Relaxed point defects in In6MoO12 (R-3)

Each is one defect in a periodic cell, named by the atoms that it adds and removes. Nearby atoms may have rearranged, and its site needn't be the most stable one. Unless it was free, the lattice is the bulk crystal's, which may come from another functional.

V in place of one In atom (In23Mo4O48V, charge +2), loosely relaxed in r2SCAN:
76
Lattice="-4.7544 -8.2349 0 4.7544 -8.2349 0 0 -5.49 11.9321" pbc="T T T"
Mo -0.015 -0.039 0.004
In -2.24 -10.687 0.209
In 1.296 -9.219 0.192
In 0.864 -13.127 0.273
O -1.135 -12.569 0.545
O 2.002 -11.162 0.5
O -0.898 -9.18 0.564
O 3.135 -8.064 1.021
O 0.968 -15.184 1.097
O -4.141 -9.68 1.12
O -0.896 -6.807 1.933
O 1.604 -5.682 1.95
O -0.688 -4.037 1.924
O 1.11 -9.348 2.383
O 0.835 -12.772 2.466
O -2.041 -10.805 2.511
In 2.169 -11.206 2.735
In -1.404 -12.758 2.797
In -0.869 -8.881 2.831
Mo -0.054 -5.441 2.952
In 2.495 -7.865 3.076
In 1.254 -14.705 3.23
In -3.945 -10.227 3.243
O -0.896 -14.631 3.59
O 3.52 -9.823 3.607
O -2.759 -8.356 3.681
O 0.701 -7.101 4.035
O -1.587 -5.463 4.066
O 0.914 -4.254 4.073
O 1.611 -11.341 4.884
O -0.603 -9.64 4.886
O -0.879 -12.5 5.066
O -3.984 -10.076 5.426
O -1.629 -16.113 5.512
O 0.864 -14.586 5.505
In 3.306 -10.013 5.84
V -0.913 -14.576 5.927
Mo 0.037 -11.131 5.865
In -2.448 -8.753 5.867
In 2.556 -13.49 6.148
In 0.846 -7.544 6.078
In -3.437 -11.969 6.182
O -2.623 -13.887 6.349
O -1.207 -7.178 6.461
O 3.873 -11.941 6.554
O 1.281 -9.548 6.794
O -1.657 -10.636 6.95
O 0.61 -12.146 7.245
O -0.613 -14.84 7.623
O -0.852 -17.746 7.899
O 1.564 -16.552 7.897
O 0.821 -7.236 8.268
O 2.728 -13.582 8.368
O -3.578 -12.136 8.387
In -1.334 -7.269 8.705
In -2.5 -14.112 8.832
In 3.912 -11.76 8.775
Mo 0.083 -16.598 9.033
In 1.4 -9.192 8.997
In -2.069 -10.81 9.072
In 0.897 -13.016 9.226
O -0.806 -9.19 9.412
O -1.129 -12.702 9.512
O 2.045 -11.107 9.507
O -1.654 -16.118 9.808
O 0.859 -15.133 9.968
O 0.642 -17.915 10.08
O -0.925 -6.779 10.83
O -3.176 -13.895 10.906
O 4.142 -12.204 10.914
O -1.997 -10.822 11.321
O 1.145 -9.285 11.337
O 0.852 -12.769 11.401
In 2.228 -11.236 11.739
In -0.872 -8.942 11.651
In -1.379 -12.759 11.767

V in place of one In atom (In23Mo4O48V, atomic moments summing to 1.9 μB), loosely relaxed in r2SCAN:
76
Lattice="-4.7544 -8.2349 0 4.7544 -8.2349 0 0 -5.49 11.9321" pbc="T T T"
Mo -4.74 -8.226 0.013
In 0.842 -13.041 0.177
In -2.203 -10.706 0.184
In 1.37 -9.207 0.175
O 1.984 -11.159 0.536
O -0.865 -9.17 0.542
O -1.138 -12.601 0.568
O 0.91 -15.162 1.095
O -4.074 -9.688 1.065
O 3.15 -8.077 1.062
O -0.903 -6.772 1.88
O -0.666 -4.045 1.932
O 1.639 -5.71 1.976
O 1.134 -9.34 2.404
O 0.844 -12.78 2.453
O -1.985 -10.817 2.46
In -1.385 -12.76 2.848
In 2.184 -11.226 2.777
In -0.852 -8.9 2.786
Mo -0.039 -5.49 2.977
In 1.302 -14.685 3.224
In -3.89 -10.284 3.193
In 2.509 -7.9 3.154
O 3.608 -9.856 3.533
O -2.747 -8.374 3.547
O -0.858 -14.655 3.624
O 0.62 -7.061 4.027
O 0.984 -4.226 4.032
O -1.559 -5.396 4.081
O -0.728 -9.692 4.844
O 1.611 -11.168 4.896
O -0.852 -12.514 5.068
O 1.065 -14.805 5.442
O -3.904 -10.057 5.415
O 2.872 -7.966 5.44
V -0.856 -14.489 5.741
In 3.368 -9.992 5.77
In -2.546 -8.53 5.772
Mo -0.01 -11.026 5.968
In 0.892 -7.506 6.148
In 2.521 -13.451 6.195
In -3.421 -11.988 6.167
O -2.705 -13.909 6.499
O 3.894 -11.921 6.514
O -1.148 -7.153 6.497
O 0.961 -9.611 6.943
O -1.596 -10.816 7.026
O 0.758 -12.331 7.119
O -0.59 -15.056 7.695
O -0.976 -17.771 7.887
O 1.629 -16.665 7.905
O 2.793 -13.564 8.424
O -3.612 -12.094 8.39
O 0.837 -7.275 8.381
In -2.52 -14.03 8.731
In 3.911 -11.635 8.772
In -1.324 -7.268 8.751
Mo -0.006 -16.42 8.877
In -2.239 -10.678 9.13
In 1.375 -9.196 9.098
In 0.904 -12.995 9.182
O -1.13 -12.656 9.48
O 2.006 -11.121 9.524
O -0.831 -9.19 9.487
O -1.656 -16.193 9.931
O 0.611 -17.922 9.976
O 0.873 -15.131 9.977
O -3.194 -13.839 10.86
O 4.088 -12.235 10.9
O -0.971 -6.798 10.894
O 0.86 -12.777 11.389
O -2.006 -10.822 11.365
O 1.138 -9.337 11.394
In -1.342 -12.76 11.705
In -0.865 -8.92 11.711
In 2.223 -11.258 11.774

V in place of one In atom (In23Mo4O48V, charge +1, atomic moments summing to 0.9 μB), loosely relaxed in r2SCAN:
76
Lattice="-4.7544 -8.2349 0 4.7544 -8.2349 0 0 -5.49 11.9321" pbc="T T T"
Mo 0.009 -0.031 0
In -2.214 -10.7 0.19
In 1.336 -9.21 0.188
In 0.856 -13.116 0.251
O 1.986 -11.165 0.508
O -1.129 -12.579 0.556
O -0.878 -9.176 0.553
O 3.161 -8.078 1.046
O 0.969 -15.183 1.1
O -4.085 -9.681 1.094
O -0.883 -6.783 1.88
O -0.685 -4.047 1.919
O 1.628 -5.676 1.953
O 1.135 -9.35 2.394
O 0.839 -12.783 2.469
O -2.002 -10.814 2.487
In 2.192 -11.229 2.742
In -1.393 -12.76 2.83
In -0.85 -8.891 2.803
Mo -0.035 -5.482 2.958
In 2.519 -7.899 3.135
In 1.275 -14.706 3.234
In -3.912 -10.266 3.222
O -0.885 -14.64 3.62
O 3.565 -9.85 3.576
O -2.738 -8.375 3.62
O 0.654 -7.088 4.005
O 0.956 -4.223 4.037
O -1.562 -5.443 4.066
O -0.656 -9.709 4.845
O 1.609 -11.295 4.878
O -0.818 -12.574 5.126
O -3.957 -10.055 5.426
O 0.983 -14.707 5.467
O 2.974 -7.906 5.481
In 3.331 -9.976 5.819
In -2.468 -8.673 5.825
V -0.852 -14.529 5.863
Mo 0.049 -11.092 5.914
In 0.892 -7.507 6.108
In 2.549 -13.475 6.161
In -3.439 -11.97 6.172
O -2.712 -13.892 6.429
O 3.867 -11.917 6.533
O -1.163 -7.174 6.465
O 1.148 -9.58 6.845
O -1.635 -10.693 6.961
O 0.696 -12.2 7.226
O -0.657 -14.927 7.641
O -0.887 -17.763 7.906
O 1.583 -16.547 7.886
O 0.828 -7.265 8.337
O 2.765 -13.58 8.389
O -3.594 -12.099 8.396
In -2.478 -14.083 8.729
In -1.312 -7.269 8.714
In 3.907 -11.725 8.769
Mo 0.06 -16.544 8.991
In 1.39 -9.197 9.037
In -2.11 -10.78 9.087
In 0.908 -13.011 9.22
O -0.827 -9.192 9.446
O -1.122 -12.675 9.501
O 2.036 -11.115 9.519
O -1.647 -16.157 9.865
O 0.845 -15.109 9.968
O 0.66 -17.864 10.052
O -3.192 -13.867 10.86
O 4.136 -12.193 10.92
O -0.946 -6.785 10.859
O -2.01 -10.827 11.33
O 0.862 -12.769 11.405
O 1.142 -9.305 11.35
In -1.371 -12.767 11.728
In -0.873 -8.947 11.68
In 2.235 -11.243 11.753
